Relaxed surfaces of WB3 (P-3m1)

Miller indices refer to the conventional cell with roughly a = 2.9 Å, c = 9.3 Å. A slab's termination, or an adsorbate's site, needn't be the most stable one. Unless it was free, the lattice is the bulk crystal's, which may come from another functional.

A (10-10) slab (30 B and 10 W atoms), relaxed in r2SCAN:
40
Lattice="2.9411 0 0 0 9.329 0 0 0 25.7773" pbc="T T F"
B 1.471 4.184 7.425
W 1.471 1.982 7.521
B 1.471 5.826 7.456
B 1.471 8.976 7.668
B 0 0.342 8.041
B 0 3.464 8.202
B 0 5.158 8.213
W 0 7.386 8.208
W 0 1.946 9.909
B 0 5.885 9.913
B 0 8.996 9.926
B 0 4.186 9.953
B 1.471 0.319 10.748
B 1.471 3.454 10.793
B 1.471 5.172 10.765
W 1.471 7.413 10.752
W 1.471 1.926 12.464
B 1.471 4.157 12.485
B 1.471 5.887 12.452
B 1.471 9.016 12.467
B 0 0.313 13.311
B 0 3.442 13.325
B 0 5.172 13.292
W 0 7.403 13.313
W 0 1.916 15.025
B 0 4.157 15.012
B 0 5.875 14.984
B 0 9.01 15.029
B 1.471 5.143 15.824
B 1.471 0.333 15.851
B 1.471 3.444 15.864
W 1.471 7.383 15.869
W 1.471 1.943 17.57
B 1.471 4.171 17.565
B 1.471 5.865 17.576
B 1.471 8.987 17.736
B 0 0.353 18.109
B 0 3.503 18.321
W 0 7.347 18.256
B 0 5.145 18.353

A (10-11) slab (30 B and 10 W atoms), relaxed in r2SCAN:
40
Lattice="2.9411 0 0 1.4705 9.6705 0 0 0 27.2032" pbc="T T F"
B 1.471 5.094 7.851
B 2.941 4.373 8.093
B 1.471 8.345 8.399
W 2.941 6.618 8.596
W 2.941 0.894 8.895
B 2.941 8.851 9.055
B 2.941 3.107 9.346
B 1.471 2.217 9.934
B 2.941 4.723 9.868
B 1.471 3.827 10.523
B 2.941 7.754 10.651
W 1.471 6.022 11.067
W 1.471 0.296 11.209
B 1.471 8.179 11.616
B 1.471 2.465 11.826
B 1.471 4.102 12.317
B 2.941 1.54 12.439
B 2.941 3.189 12.937
B 1.471 7.123 13.113
W 2.941 5.352 13.528
W 1.471 9.293 13.675
B 2.941 7.522 14.09
B 2.941 1.785 14.266
B 2.941 3.434 14.765
B 1.471 0.873 14.886
B 1.471 2.51 15.377
B 2.941 6.466 15.587
W 1.471 4.678 15.994
W 2.941 8.623 16.136
B 1.471 6.891 16.552
B 1.471 1.147 16.68
B 2.941 0.251 17.335
B 1.471 2.758 17.269
B 2.941 1.868 17.857
B 1.471 5.794 18.149
W 2.941 4.081 18.308
W 1.471 8.027 18.607
B 2.941 6.3 18.804
B 2.941 0.602 19.111
B 2.941 9.551 19.352

A (01-11) slab (30 B and 10 W atoms), relaxed in r2SCAN:
40
Lattice="2.9411 0 0 -1.4705 9.6705 0 0 0 26.3718" pbc="T T F"
B -0.069 6.6 7.558
B -0.069 4.962 7.983
W 1.401 8.28 8.008
B 1.402 0.494 8.25
B 1.402 6.108 8.464
W -0.07 2.766 8.565
B 1.401 4.448 8.907
B -0.069 0.555 9.236
B 1.401 1.468 9.828
B 1.402 7.248 9.966
B 1.402 5.588 10.427
W -0.069 8.915 10.422
W 1.402 3.417 10.976
B -0.068 6.764 10.986
B -0.069 5.114 11.432
B 1.403 1.254 11.63
B -0.068 2.095 12.257
B -0.068 7.907 12.445
B -0.068 6.246 12.891
W 1.403 9.6 12.865
B 1.403 7.441 13.441
W -0.068 4.088 13.466
B 1.402 5.78 13.886
B -0.067 1.923 14.074
B 1.403 2.763 14.701
B 1.403 8.574 14.899
B 1.403 6.924 15.345
W 1.403 0.601 15.355
W 1.403 4.773 15.909
B -0.067 8.1 15.904
B -0.067 6.439 16.366
B 1.404 2.55 16.504
B -0.067 3.462 17.095
B -0.067 9.24 17.424
W -0.066 1.251 17.766
B -0.067 7.58 17.867
B 1.403 3.523 18.081
W -0.067 5.407 18.323
B 1.404 8.726 18.349
B 1.404 7.087 18.773

A (11-20) slab (48 B and 16 W atoms), relaxed in r2SCAN:
64
Lattice="5.0941 0 0 0 9.329 0 0 0 25.0338" pbc="T T F"
B 4.332 4.179 7.443
B 0.762 5.15 7.443
B 0.753 0.32 7.537
W 4.359 1.933 7.533
B 0.829 3.499 7.45
B 4.265 5.83 7.45
W 0.736 7.396 7.533
B 4.341 9.009 7.537
B 3.365 0.33 8.792
W 1.69 1.944 8.798
B 3.401 3.452 8.832
B 1.73 4.174 8.839
B 3.365 5.155 8.839
B 1.693 5.877 8.832
W 3.404 7.385 8.798
B 1.729 8.999 8.792
B 0.852 0.323 10.315
W 4.263 1.928 10.304
B 0.872 3.447 10.319
B 4.261 4.164 10.332
B 0.833 5.165 10.332
B 4.222 5.882 10.319
W 0.831 7.401 10.304
B 4.243 9.006 10.315
B 3.396 0.316 11.775
W 1.701 1.923 11.775
B 3.409 3.444 11.786
B 1.717 4.157 11.782
B 3.377 5.172 11.782
B 1.685 5.885 11.786
W 3.393 7.406 11.775
B 1.699 9.013 11.775
B 0.862 3.444 13.248
B 4.232 5.885 13.248
B 0.848 0.316 13.259
W 4.248 1.923 13.259
B 4.264 4.157 13.252
B 0.83 5.172 13.252
W 0.846 7.406 13.259
B 4.246 9.013 13.259
B 3.399 0.323 14.719
W 1.716 1.928 14.73
B 3.419 3.447 14.714
B 1.714 4.164 14.702
B 3.38 5.165 14.702
B 1.675 5.882 14.714
W 3.378 7.401 14.73
B 1.696 9.006 14.719
B 0.818 0.33 16.242
W 4.237 1.944 16.236
B 0.854 3.452 16.202
B 4.277 4.174 16.195
B 0.818 5.155 16.195
B 4.24 5.877 16.202
W 0.857 7.385 16.236
B 4.276 8.999 16.242
B 3.3 0.32 17.497
W 1.811 1.933 17.501
W 3.283 7.396 17.501
B 1.794 9.009 17.497
B 3.377 3.499 17.584
B 1.785 4.179 17.591
B 3.309 5.15 17.591
B 1.718 5.83 17.584
